Relaxed crystal structures

Ca2Ag (Pnma), relaxed in r2SCAN+rVV10:
{"group": "Pnma", "cell": {"a": 6.103, "b": 4.419, "c": 14.525}, "sites": [["Ca", "4c", 0.6317, 0.25, 0.096], ["Ca", "4c", 0.8655, 0.25, 0.8334], ["Ag", "4c", 0.1369, 0.25, 0.0191]]}

Ca2Ir (I4/mcm), relaxed in r2SCAN+rVV10:
{"group": "I4/mcm", "cell": {"a": 6.97, "c": 6.129}, "sites": [["Ca", "8h", 0.186, 0.686, 0], ["Ir", "4a", 0, 0, 0.25]]}

Ca2Zn (Pnma), relaxed in r2SCAN+rVV10:
{"group": "Pnma", "cell": {"a": 6.201, "b": 4.221, "c": 14.781}, "sites": [["Ca", "4c", 0.625, 0.25, 0.094], ["Ca", "4c", 0.8713, 0.25, 0.8314], ["Zn", "4c", 0.1139, 0.25, 0.0154]]}

Ca2Pb (P63/mmc), relaxed in r2SCAN:
{"group": "P6_3/mmc", "cell": {"a": 5.423, "c": 7.28}, "sites": [["Ca", "2a", 0, 0, 0], ["Ca", "2d", "1/3", "2/3", 0.75], ["Pb", "2c", "1/3", "2/3", 0.25]]}

Ca2Ge (P63/mmc), relaxed in r2SCAN+rVV10:
{"group": "P6_3/mmc", "cell": {"a": 5.074, "c": 6.995}, "sites": [["Ca", "2a", 0, 0, 0], ["Ca", "2d", "1/3", "2/3", 0.75], ["Ge", "2c", "1/3", "2/3", 0.25]]}

Ca2Pd (Pnma), relaxed in r2SCAN:
{"group": "Pnma", "cell": {"a": 5.998, "b": 4.293, "c": 14.304}, "sites": [["Ca", "4c", 0.6367, 0.25, 0.0879], ["Ca", "4c", 0.8674, 0.25, 0.8428], ["Pd", "4c", 0.144, 0.25, 0.0199]]}

Ca2Tl (P63/mmc), relaxed in r2SCAN:
{"group": "P6_3/mmc", "cell": {"a": 5.522, "c": 7.155}, "sites": [["Ca", "2a", 0, 0, 0], ["Ca", "2d", "1/3", "2/3", 0.75], ["Tl", "2c", "1/3", "2/3", 0.25]]}

Ca2Pb (P63/mmc), relaxed in r2SCAN+rVV10:
{"group": "P6_3/mmc", "cell": {"a": 5.4, "c": 7.225}, "sites": [["Ca", "2a", 0, 0, 0], ["Ca", "2d", "1/3", "2/3", 0.75], ["Pb", "2c", "1/3", "2/3", 0.25]]}

Ca2Sn (P63/mmc), relaxed in r2SCAN+rVV10:
{"group": "P6_3/mmc", "cell": {"a": 5.358, "c": 7.144}, "sites": [["Ca", "2a", 0, 0, 0], ["Ca", "2d", "1/3", "2/3", 0.75], ["Sn", "2c", "1/3", "2/3", 0.25]]}
